Relaxed structures from a DFT study of SiF4 adsorbed on Ni/Si-terminated NiSi(111)

They can include metastable forms and reference structures, such as a clean host or a free molecule. Learned potentials proposed many of the starting structures, and made any amorphous part.

A slab (F4Ni42Si49), relaxed in rev-vdW-DF2 with the first 51 atoms held:
95
Lattice="12.2077 0 0 -3.6401 9.4845 0 0 0 27.5" pbc="T T F"
Si 10.925 0.632 6
Si 5.643 3.794 6
Si 0.36 6.955 6
Ni 10.224 2.833 6.214
Ni 4.942 5.995 6.214
Ni -0.341 9.156 6.214
Si 5.426 0.475 6.349
Si 0.144 3.637 6.349
Si 7.069 6.798 6.349
Si 1.746 1.488 6.425
Si 8.671 4.65 6.425
Si 3.389 7.811 6.425
Ni 3.874 2.291 6.56
Ni -1.409 5.453 6.56
Ni 5.516 8.614 6.56
Si 8.455 1.331 6.774
Si 3.172 4.492 6.774
Si -2.11 7.654 6.774
Ni 6.365 2.25 7.511
Ni 1.083 5.412 7.511
Ni 8.008 8.573 7.511
Ni -0.119 1.743 7.78
Ni 6.806 4.905 7.78
Ni 1.523 8.066 7.78
Si 9.998 2.662 8.517
Si 4.716 5.824 8.517
Si -0.567 8.985 8.517
Ni 2.372 1.702 8.731
Ni 9.297 4.863 8.731
Ni 4.015 8.025 8.731
Si 6.102 0.357 8.942
Si 4.499 2.505 8.866
Si 0.82 3.518 8.942
Si -0.783 5.667 8.866
Si 7.745 6.68 8.942
Si 6.142 8.828 8.866
Ni 8.229 1.16 9.077
Ni 2.947 4.321 9.077
Ni -2.336 7.483 9.077
Si 0.603 0.2 9.291
Si 7.528 3.361 9.291
Si 2.246 6.522 9.291
Ni 10.721 1.119 10.028
Ni 5.438 4.28 10.028
Ni 0.156 7.441 10.028
Ni 4.236 0.612 10.296
Ni -1.046 3.773 10.296
Ni 5.879 6.934 10.296
Si 2.147 1.531 11.033
Si 9.072 4.692 11.033
Si 3.789 7.854 11.033
Ni 6.724 0.555 11.227
Ni 1.441 3.717 11.227
Ni 8.367 6.878 11.223
Si 8.861 1.344 11.414
Si 3.578 4.505 11.414
Si -1.705 7.667 11.413
Si 5.17 2.365 11.49
Si -0.112 5.527 11.49
Si 6.813 8.688 11.49
Ni 0.381 0.004 11.573
Ni 7.305 3.166 11.571
Ni 2.024 6.327 11.573
Si -0.318 2.224 11.794
Si 6.607 5.386 11.793
Si 1.324 8.548 11.795
Ni 9.761 3.14 12.548
Ni 4.481 6.3 12.545
Ni -0.802 9.462 12.545
Ni 3.285 2.617 12.858
Ni -1.999 5.779 12.858
Ni 4.926 8.94 12.858
Si 6.552 0.295 13.633
Si 1.273 3.455 13.634
Si 8.195 6.622 13.626
Ni 5.715 2.53 13.72
Ni 0.437 5.692 13.719
Ni 7.358 8.854 13.719
Si 0.926 0.039 13.938
Si 7.849 3.203 13.93
Si 2.572 6.369 13.936
Si 9.494 1.245 14.032
Ni -0.502 1.867 13.986
Si 4.213 4.408 14.031
Ni 6.425 5.03 13.986
Si -1.072 7.568 14.031
Ni 1.14 8.191 13.988
Si 4.196 0.91 14.236
Si -1.079 4.072 14.226
Si 5.839 7.234 14.236
F 8.891 6.616 16.922
F 8.974 4.049 17.07
F 6.786 5.299 17.62
Si 8.356 5.355 17.701
F 8.797 5.457 19.207

A slab (F4Ni42Si49), relaxed in rev-vdW-DF2 with the first 51 atoms held:
95
Lattice="12.2077 0 0 -3.6401 9.4845 0 0 0 27.5" pbc="T T F"
Si 10.925 0.632 6
Si 5.643 3.794 6
Si 0.36 6.955 6
Ni 10.224 2.833 6.214
Ni 4.942 5.995 6.214
Ni -0.341 9.156 6.214
Si 5.426 0.475 6.349
Si 0.144 3.637 6.349
Si 7.069 6.798 6.349
Si 1.746 1.488 6.425
Si 8.671 4.65 6.425
Si 3.389 7.811 6.425
Ni 3.874 2.291 6.56
Ni -1.409 5.453 6.56
Ni 5.516 8.614 6.56
Si 8.455 1.331 6.774
Si 3.172 4.492 6.774
Si -2.11 7.654 6.774
Ni 6.365 2.25 7.511
Ni 1.083 5.412 7.511
Ni 8.008 8.573 7.511
Ni -0.119 1.743 7.78
Ni 6.806 4.905 7.78
Ni 1.523 8.066 7.78
Si 9.998 2.662 8.517
Si 4.716 5.824 8.517
Si -0.567 8.985 8.517
Ni 2.372 1.702 8.731
Ni 9.297 4.863 8.731
Ni 4.015 8.025 8.731
Si 6.102 0.357 8.942
Si 4.499 2.505 8.866
Si 0.82 3.518 8.942
Si -0.783 5.667 8.866
Si 7.745 6.68 8.942
Si 6.142 8.828 8.866
Ni 8.229 1.16 9.077
Ni 2.947 4.321 9.077
Ni -2.336 7.483 9.077
Si 0.603 0.2 9.291
Si 7.528 3.361 9.291
Si 2.246 6.522 9.291
Ni 10.721 1.119 10.028
Ni 5.438 4.28 10.028
Ni 0.156 7.441 10.028
Ni 4.236 0.612 10.296
Ni -1.046 3.773 10.296
Ni 5.879 6.934 10.296
Si 2.147 1.531 11.033
Si 9.072 4.692 11.033
Si 3.789 7.854 11.033
Ni 6.724 0.555 11.227
Ni 1.441 3.717 11.227
Ni 8.367 6.878 11.223
Si 8.861 1.343 11.414
Si 3.578 4.505 11.414
Si -1.705 7.667 11.413
Si 5.17 2.365 11.49
Si -0.112 5.527 11.49
Si 6.813 8.688 11.49
Ni 0.381 0.004 11.573
Ni 7.305 3.165 11.571
Ni 2.024 6.327 11.573
Si -0.318 2.224 11.794
Si 6.607 5.386 11.793
Si 1.324 8.548 11.795
Ni 9.761 3.14 12.548
Ni 4.481 6.3 12.545
Ni -0.803 9.461 12.545
Ni 3.285 2.616 12.858
Ni -1.999 5.779 12.858
Ni 4.926 8.94 12.858
Si 6.552 0.295 13.633
Si 1.273 3.455 13.634
Si 8.195 6.622 13.626
Ni 5.715 2.53 13.72
Ni 0.437 5.692 13.719
Ni 7.358 8.854 13.719
Si 0.926 0.039 13.938
Si 7.849 3.202 13.93
Si 2.572 6.369 13.936
Si 9.494 1.245 14.032
Ni -0.502 1.866 13.986
Si 4.213 4.408 14.031
Ni 6.425 5.03 13.985
Si -1.072 7.568 14.031
Ni 1.14 8.191 13.988
Si 4.196 0.91 14.236
Si -1.079 4.072 14.227
Si 5.84 7.234 14.236
F 8.89 6.592 16.919
F 8.961 4.024 17.071
F 6.781 5.286 17.624
Si 8.351 5.334 17.701
F 8.796 5.436 19.207

A slab (F4Ni42Si49), relaxed in rev-vdW-DF2 with the first 51 atoms held:
95
Lattice="12.2077 0 0 -3.6401 9.4845 0 0 0 27.5" pbc="T T F"
Si 10.925 0.632 6
Si 5.643 3.794 6
Si 0.36 6.955 6
Ni 10.224 2.833 6.214
Ni 4.942 5.995 6.214
Ni -0.341 9.156 6.214
Si 5.426 0.475 6.349
Si 0.144 3.637 6.349
Si 7.069 6.798 6.349
Si 1.746 1.488 6.425
Si 8.671 4.65 6.425
Si 3.389 7.811 6.425
Ni 3.874 2.291 6.56
Ni -1.409 5.453 6.56
Ni 5.516 8.614 6.56
Si 8.455 1.331 6.774
Si 3.172 4.492 6.774
Si -2.11 7.654 6.774
Ni 6.365 2.25 7.511
Ni 1.083 5.412 7.511
Ni 8.008 8.573 7.511
Ni -0.119 1.743 7.78
Ni 6.806 4.905 7.78
Ni 1.523 8.066 7.78
Si 9.998 2.662 8.517
Si 4.716 5.824 8.517
Si -0.567 8.985 8.517
Ni 2.372 1.702 8.731
Ni 9.297 4.863 8.731
Ni 4.015 8.025 8.731
Si 6.102 0.357 8.942
Si 4.499 2.505 8.866
Si 0.82 3.518 8.942
Si -0.783 5.667 8.866
Si 7.745 6.68 8.942
Si 6.142 8.828 8.866
Ni 8.229 1.16 9.077
Ni 2.947 4.321 9.077
Ni -2.336 7.483 9.077
Si 0.603 0.2 9.291
Si 7.528 3.361 9.291
Si 2.246 6.522 9.291
Ni 10.721 1.119 10.028
Ni 5.438 4.28 10.028
Ni 0.156 7.441 10.028
Ni 4.236 0.612 10.296
Ni -1.046 3.773 10.296
Ni 5.879 6.934 10.296
Si 2.147 1.531 11.033
Si 9.072 4.692 11.033
Si 3.789 7.854 11.033
Ni 6.724 0.555 11.227
Ni 1.441 3.717 11.227
Ni 8.367 6.878 11.223
Si 8.861 1.343 11.414
Si 3.578 4.505 11.414
Si -1.705 7.666 11.413
Si 5.17 2.365 11.49
Si -0.112 5.527 11.49
Si 6.813 8.688 11.49
Ni 0.381 0.004 11.573
Ni 7.305 3.165 11.571
Ni 2.024 6.327 11.573
Si -0.318 2.224 11.794
Si 6.607 5.386 11.793
Si 1.324 8.548 11.795
Ni 9.762 3.139 12.548
Ni 4.481 6.3 12.545
Ni -0.803 9.461 12.545
Ni 3.285 2.616 12.858
Ni -1.998 5.778 12.858
Ni 4.926 8.939 12.858
Si 6.552 0.294 13.633
Si 1.273 3.454 13.633
Si 8.195 6.621 13.627
Ni 5.715 2.529 13.72
Ni 0.437 5.691 13.719
Ni 7.358 8.853 13.719
Si 0.926 0.038 13.938
Si 7.849 3.202 13.929
Si 2.572 6.368 13.937
Si 9.494 1.244 14.032
Ni -0.501 1.866 13.986
Si 4.213 4.408 14.031
Ni 6.425 5.029 13.985
Si -1.072 7.568 14.031
Ni 1.14 8.191 13.987
Si 4.196 0.909 14.236
Si -1.079 4.071 14.227
Si 5.84 7.233 14.236
F 8.907 6.515 16.929
F 8.944 3.947 17.07
F 6.784 5.235 17.638
Si 8.355 5.262 17.709
F 8.808 5.352 19.213
